Relaxed structures from a DFT study of W((CH3)3CN)2 adsorbed on W(110)

They can include metastable forms and reference structures, such as a clean host or a free molecule. Learned potentials proposed many of the starting structures, and made any amorphous part.

A slab (C8H18N2W101), relaxed in rev-vdW-DF2 with the first 50 atoms held:
129
Lattice="13.7347 0 0 -4.5782 12.9492 0 0 0 25" pbc="T T F"
W 0 0 6
W 2.747 0 6
W 5.494 0 6
W 8.241 0 6
W 10.988 0 6
W -0.916 2.59 6
W 1.831 2.59 6
W 4.578 2.59 6
W 7.325 2.59 6
W 10.072 2.59 6
W -1.831 5.18 6
W 0.916 5.18 6
W 3.663 5.18 6
W 6.41 5.18 6
W 9.156 5.18 6
W -2.747 7.769 6
W 0 7.769 6
W 2.747 7.769 6
W 5.494 7.769 6
W 8.241 7.769 6
W -3.663 10.359 6
W -0.916 10.359 6
W 1.831 10.359 6
W 4.578 10.359 6
W 7.325 10.359 6
W 0.916 1.295 8.243
W 3.663 1.295 8.243
W 6.41 1.295 8.243
W 9.157 1.295 8.243
W 11.903 1.295 8.243
W 0 3.885 8.243
W 2.747 3.885 8.243
W 5.494 3.885 8.243
W 8.241 3.885 8.243
W 10.988 3.885 8.243
W -0.916 6.475 8.243
W 1.831 6.475 8.243
W 4.578 6.475 8.243
W 7.325 6.475 8.243
W 10.072 6.475 8.243
W -1.831 9.064 8.243
W 0.916 9.064 8.243
W 3.663 9.064 8.243
W 6.409 9.064 8.243
W 9.157 9.064 8.243
W -2.747 11.654 8.243
W 0 11.654 8.243
W 2.747 11.654 8.243
W 5.494 11.654 8.243
W 8.241 11.654 8.243
W 1.812 2.563 10.442
W 5.513 7.796 10.443
W 5.499 0.002 10.486
W 8.234 0.005 10.488
W 10.985 0.002 10.492
W 4.567 2.585 10.482
W 7.296 2.611 10.514
W 10.065 2.594 10.488
W 12.811 2.591 10.489
W -1.831 5.185 10.486
W 0.915 5.167 10.482
W 3.663 5.18 10.488
W 6.41 5.192 10.482
W 9.156 5.174 10.486
W 0.029 7.748 10.514
W -2.74 7.765 10.488
W 2.759 7.774 10.482
W 8.249 7.768 10.489
W -3.66 10.357 10.492
W -0.909 10.354 10.488
W 1.826 10.357 10.486
W 4.574 10.367 10.489
W 7.33 10.367 10.492
W -1.828 12.942 10.489
W 9.151 12.941 10.492
W 0.913 1.292 12.628
W 3.661 1.271 12.628
W 9.157 1.294 12.647
W 2.719 3.845 12.634
W -0.022 3.876 12.628
W 4.605 6.512 12.637
W 7.346 6.482 12.629
W -1.832 9.065 12.647
W 3.663 9.087 12.629
W 6.411 9.067 12.628
W 6.411 1.289 12.67
W 11.898 1.287 12.661
W 8.246 3.885 12.669
W 10.972 3.886 12.655
W -0.922 6.474 12.67
W 10.086 6.473 12.655
W 0.914 9.07 12.669
W 9.161 9.072 12.662
W -2.753 11.647 12.661
W 0.006 11.64 12.655
W 2.741 11.667 12.655
W 5.499 11.661 12.662
W 8.241 11.654 12.672
W 5.491 3.887 12.939
W 1.834 6.472 12.939
W 3.66 5.177 14.637
N 5.272 4.029 14.916
N 2.04 6.312 14.916
H 6.547 1.62 15.285
H 7.96 3.669 15.333
H -0.657 6.712 15.28
H 0.805 8.726 15.337
H 4.922 1.6 16.037
H -0.138 5.17 16.027
C 5.942 2.001 16.132
C 5.936 3.534 16.133
H 7.392 5.165 16.133
C -0.099 6.265 16.126
C 1.349 6.77 16.132
H 2.402 8.685 16.142
C 7.374 4.066 16.184
C 1.371 8.302 16.189
H 6.397 1.614 17.057
H 7.874 3.741 17.11
H -0.618 6.561 17.051
H 0.895 8.663 17.114
H 4.117 3.67 17.327
H 2.08 5.096 17.322
C 5.154 4.044 17.352
H 5.142 5.146 17.368
C 2.086 6.198 17.352
H 3.129 6.554 17.372
H 5.612 3.7 18.291
H 1.607 6.512 18.291

A slab (C8H18N2W101), relaxed in rev-vdW-DF2 with the first 50 atoms held:
129
Lattice="13.7347 0 0 -4.5782 12.9492 0 0 0 25" pbc="T T F"
W 0 0 6
W 2.747 0 6
W 5.494 0 6
W 8.241 0 6
W 10.988 0 6
W -0.916 2.59 6
W 1.831 2.59 6
W 4.578 2.59 6
W 7.325 2.59 6
W 10.072 2.59 6
W -1.831 5.18 6
W 0.916 5.18 6
W 3.663 5.18 6
W 6.41 5.18 6
W 9.156 5.18 6
W -2.747 7.769 6
W 0 7.769 6
W 2.747 7.769 6
W 5.494 7.769 6
W 8.241 7.769 6
W -3.663 10.359 6
W -0.916 10.359 6
W 1.831 10.359 6
W 4.578 10.359 6
W 7.325 10.359 6
W 0.916 1.295 8.243
W 3.663 1.295 8.243
W 6.41 1.295 8.243
W 9.157 1.295 8.243
W 11.903 1.295 8.243
W 0 3.885 8.243
W 2.747 3.885 8.243
W 5.494 3.885 8.243
W 8.241 3.885 8.243
W 10.988 3.885 8.243
W -0.916 6.475 8.243
W 1.831 6.475 8.243
W 4.578 6.475 8.243
W 7.325 6.475 8.243
W 10.072 6.475 8.243
W -1.831 9.064 8.243
W 0.916 9.064 8.243
W 3.663 9.064 8.243
W 6.409 9.064 8.243
W 9.157 9.064 8.243
W -2.747 11.654 8.243
W 0 11.654 8.243
W 2.747 11.654 8.243
W 5.494 11.654 8.243
W 8.241 11.654 8.243
W 0 0.001 10.489
W 8.251 0.024 10.462
W 1.829 2.595 10.483
W 4.584 2.59 10.481
W 7.323 2.594 10.481
W 10.076 2.594 10.492
W 12.817 2.589 10.491
W 0.901 5.175 10.469
W 3.656 5.186 10.492
W 6.412 5.174 10.478
W 9.158 5.179 10.49
W 11.893 5.177 10.49
W -0.015 7.743 10.461
W 2.738 7.77 10.518
W 5.486 7.777 10.5
W 8.237 7.768 10.485
W 10.975 7.772 10.491
W -0.927 10.355 10.479
W 1.834 10.368 10.496
W 4.578 10.372 10.482
W 7.325 10.355 10.486
W 10.068 10.363 10.485
W -1.827 12.945 10.492
W 0.923 12.947 10.514
W 6.418 12.947 10.487
W 3.596 1.336 12.644
W 9.172 1.292 12.627
W 0.003 3.915 12.646
W 2.744 3.883 12.635
W 5.485 3.869 12.637
W 8.23 3.866 12.649
W -0.9 6.498 12.634
W 7.33 6.47 12.648
W 5.516 11.632 12.645
W 0.893 1.308 12.658
W 6.386 1.253 12.704
W 11.905 1.306 12.662
W 10.988 3.891 12.664
W 4.644 6.433 12.691
W 1.848 6.509 12.718
W 10.068 6.475 12.656
W -1.877 9.09 12.653
W 0.832 9.095 12.674
W 6.42 9.058 12.65
W 9.149 9.073 12.659
W -2.741 11.674 12.668
W 2.84 11.668 12.692
W 8.252 11.664 12.662
W 3.634 9.049 12.811
W -0.04 11.711 12.774
N 3.336 7.292 14.04
N 1.406 12.417 14.211
W 1.818 10.342 14.573
H 5.645 2.097 15.231
H 4.099 1.191 15.312
H 1.534 8.438 15.406
C 3.321 7.232 15.527
H 3.241 5.063 15.614
H 7.83 0.925 15.665
C 5.112 1.281 15.749
H 1.637 5.839 15.662
H 5.359 6.502 15.743
H 5.225 8.277 15.729
C 1.301 12.912 15.655
C 2.68 5.924 16.01
C 2.481 8.417 16.038
H 3.121 9.338 15.98
C 4.744 7.351 16.083
H -0.494 11.708 16.051
C 7.287 0.153 16.232
H 3.303 12.175 16.17
C 0.51 11.87 16.471
H 1.014 10.872 16.576
H 4.998 1.57 16.806
H 2.69 5.874 17.11
H 2.153 8.308 17.083
H 4.727 7.353 17.184
H 7.227 0.462 17.286
H 0.415 12.207 17.515

A slab (C8H18N2W101), relaxed in rev-vdW-DF2 with the first 50 atoms held:
129
Lattice="13.7347 0 0 -4.5782 12.9492 0 0 0 25" pbc="T T F"
W 0 0 6
W 2.747 0 6
W 5.494 0 6
W 8.241 0 6
W 10.988 0 6
W -0.916 2.59 6
W 1.831 2.59 6
W 4.578 2.59 6
W 7.325 2.59 6
W 10.072 2.59 6
W -1.831 5.18 6
W 0.916 5.18 6
W 3.663 5.18 6
W 6.41 5.18 6
W 9.156 5.18 6
W -2.747 7.769 6
W 0 7.769 6
W 2.747 7.769 6
W 5.494 7.769 6
W 8.241 7.769 6
W -3.663 10.359 6
W -0.916 10.359 6
W 1.831 10.359 6
W 4.578 10.359 6
W 7.325 10.359 6
W 0.916 1.295 8.243
W 3.663 1.295 8.243
W 6.41 1.295 8.243
W 9.157 1.295 8.243
W 11.903 1.295 8.243
W 0 3.885 8.243
W 2.747 3.885 8.243
W 5.494 3.885 8.243
W 8.241 3.885 8.243
W 10.988 3.885 8.243
W -0.916 6.475 8.243
W 1.831 6.475 8.243
W 4.578 6.475 8.243
W 7.325 6.475 8.243
W 10.072 6.475 8.243
W -1.831 9.064 8.243
W 0.916 9.064 8.243
W 3.663 9.064 8.243
W 6.409 9.064 8.243
W 9.157 9.064 8.243
W -2.747 11.654 8.243
W 0 11.654 8.243
W 2.747 11.654 8.243
W 5.494 11.654 8.243
W 8.241 11.654 8.243
W 0.006 0 10.483
W 10.983 0.003 10.492
W -0.917 2.595 10.481
W 1.84 2.586 10.492
W 4.582 2.582 10.518
W 7.333 2.596 10.495
W 10.068 2.596 10.513
W -1.827 5.179 10.481
W 0.91 5.18 10.478
W 3.672 5.174 10.5
W 6.422 5.183 10.483
W 9.176 5.198 10.462
W -2.744 7.775 10.492
W -0.001 7.771 10.49
W 2.747 7.765 10.485
W 5.491 7.768 10.486
W 8.236 7.777 10.487
W -0.915 10.349 10.49
W 1.838 10.348 10.491
W -3.662 10.357 10.491
W 4.583 10.357 10.485
W 7.326 10.36 10.489
W -1.83 12.934 10.469
W 0.896 12.926 10.461
W 3.663 12.937 10.479
W 11.964 1.245 12.644
W 0.915 1.291 12.635
W -0.012 3.871 12.637
W -0.93 6.458 12.649
W 1.826 6.477 12.648
W 7.297 6.488 12.645
W 10.064 6.488 12.627
W -2.72 11.667 12.646
W 0.017 11.677 12.634
W 6.467 1.227 12.675
W 3.69 1.322 12.718
W 10.957 3.848 12.704
W 2.686 3.933 12.691
W 8.223 3.977 12.692
W 4.568 6.482 12.65
W -1.825 9.066 12.664
W 0.917 9.06 12.656
W 3.673 9.06 12.659
W 6.415 9.078 12.662
W 9.166 9.07 12.662
W 2.786 11.62 12.654
W 8.261 11.637 12.658
W 5.51 11.667 12.668
W 9.223 1.276 12.774
W 5.489 3.852 12.811
N 3.931 2.985 14.04
N 9.406 2.873 14.212
W 7.313 2.575 14.574
H 12.01 3.392 15.225
H 11.639 1.638 15.311
H 5.614 1.67 15.408
C 3.879 2.951 15.527
H 1.862 2.149 15.612
H 3.13 0.898 15.661
C 11.405 2.629 15.746
C 9.912 2.939 15.654
H 2.509 4.628 15.743
H 4.226 5.095 15.73
H 10.206 5.095 15.653
C 2.861 1.909 16.009
C 5.277 2.557 16.039
H 5.93 3.468 15.979
H 9.337 0.858 16.065
C 3.514 4.332 16.084
C 9.647 4.338 16.224
H 8.578 4.606 16.16
C 9.177 1.864 16.48
H 8.072 2.032 16.593
H 11.719 2.614 16.803
H 2.81 1.901 17.109
H 5.283 2.213 17.084
H 3.521 4.316 17.185
H 9.959 4.385 17.278
H 9.533 1.884 17.521

A slab (C8H18N2W101), relaxed in rev-vdW-DF2 with the first 50 atoms held:
129
Lattice="13.7347 0 0 -4.5782 12.9492 0 0 0 25" pbc="T T F"
W 0 0 6
W 2.747 0 6
W 5.494 0 6
W 8.241 0 6
W 10.988 0 6
W -0.916 2.59 6
W 1.831 2.59 6
W 4.578 2.59 6
W 7.325 2.59 6
W 10.072 2.59 6
W -1.831 5.18 6
W 0.916 5.18 6
W 3.663 5.18 6
W 6.41 5.18 6
W 9.156 5.18 6
W -2.747 7.769 6
W 0 7.769 6
W 2.747 7.769 6
W 5.494 7.769 6
W 8.241 7.769 6
W -3.663 10.359 6
W -0.916 10.359 6
W 1.831 10.359 6
W 4.578 10.359 6
W 7.325 10.359 6
W 0.916 1.295 8.243
W 3.663 1.295 8.243
W 6.41 1.295 8.243
W 9.157 1.295 8.243
W 11.903 1.295 8.243
W 0 3.885 8.243
W 2.747 3.885 8.243
W 5.494 3.885 8.243
W 8.241 3.885 8.243
W 10.988 3.885 8.243
W -0.916 6.475 8.243
W 1.831 6.475 8.243
W 4.578 6.475 8.243
W 7.325 6.475 8.243
W 10.072 6.475 8.243
W -1.831 9.064 8.243
W 0.916 9.064 8.243
W 3.663 9.064 8.243
W 6.409 9.064 8.243
W 9.157 9.064 8.243
W -2.747 11.654 8.243
W 0 11.654 8.243
W 2.747 11.654 8.243
W 5.494 11.654 8.243
W 8.241 11.654 8.243
W -0.004 0.008 10.518
W 2.739 0.004 10.492
W -0.895 2.612 10.463
W 1.831 2.605 10.469
W 4.575 2.589 10.485
W 7.331 2.586 10.493
W 10.075 2.603 10.476
W 0.915 5.19 10.49
W 3.663 5.181 10.491
W 6.409 5.179 10.488
W 9.151 5.181 10.485
W 11.898 5.192 10.491
W -2.748 7.774 10.485
W 0.001 7.768 10.49
W 2.745 7.763 10.491
W 5.5 7.762 10.487
W 8.243 7.772 10.486
W 4.56 10.34 10.461
W -0.91 10.36 10.477
W 1.825 10.359 10.48
W 7.31 10.357 10.485
W 10.062 10.365 10.5
W 0.918 12.945 10.485
W 3.667 12.942 10.511
W 6.401 12.945 10.498
W 3.66 1.298 12.635
W -0.015 3.865 12.636
W 2.721 3.871 12.646
W 3.67 9.046 12.624
W -1.826 9.062 12.648
W 0.927 9.08 12.646
W 6.436 9.051 12.647
W 0.013 11.666 12.646
W 0.888 1.268 12.719
W 6.348 1.338 12.657
W 11.85 1.364 12.678
W 5.477 3.9 12.655
W 8.227 3.874 12.662
W 10.952 3.92 12.651
W -0.916 6.479 12.657
W 1.824 6.472 12.664
W 4.569 6.466 12.662
W 7.32 6.462 12.661
W 10.062 6.481 12.659
W 9.165 9.058 12.65
W -2.686 11.606 12.691
W 5.5 11.56 12.698
W 2.768 11.684 12.691
W 9.104 1.318 12.761
W 8.243 11.69 12.81
N -3.93 12.555 14.041
N 4.319 12.694 14.217
W 10.991 -0.001 14.578
H 6.335 0.431 15.031
H 12.688 0.901 15.429
H 2.457 10.936 15.408
H 7.467 1.749 15.513
C -3.876 12.59 15.528
H 2.704 0.482 15.612
C 3.737 12.687 15.636
C 7.146 0.719 15.733
H 1.412 1.708 15.66
H 9.555 10.439 15.731
H -2.472 10.941 15.736
H 4.131 10.559 15.884
H 7.82 12.034 15.946
C 13.034 0.006 16.041
C 1.701 0.703 16.008
C 3.305 11.274 16.026
C -3.482 11.216 16.082
H 9.888 1.163 16.272
C 9.4 0.218 16.622
H 6.71 0.693 16.745
H 5.57 12.38 16.844
H 13.014 0.321 17.095
H 1.752 0.711 17.108
H 2.99 11.251 17.082
H -3.484 11.232 17.184
H 8.956 0.484 17.593
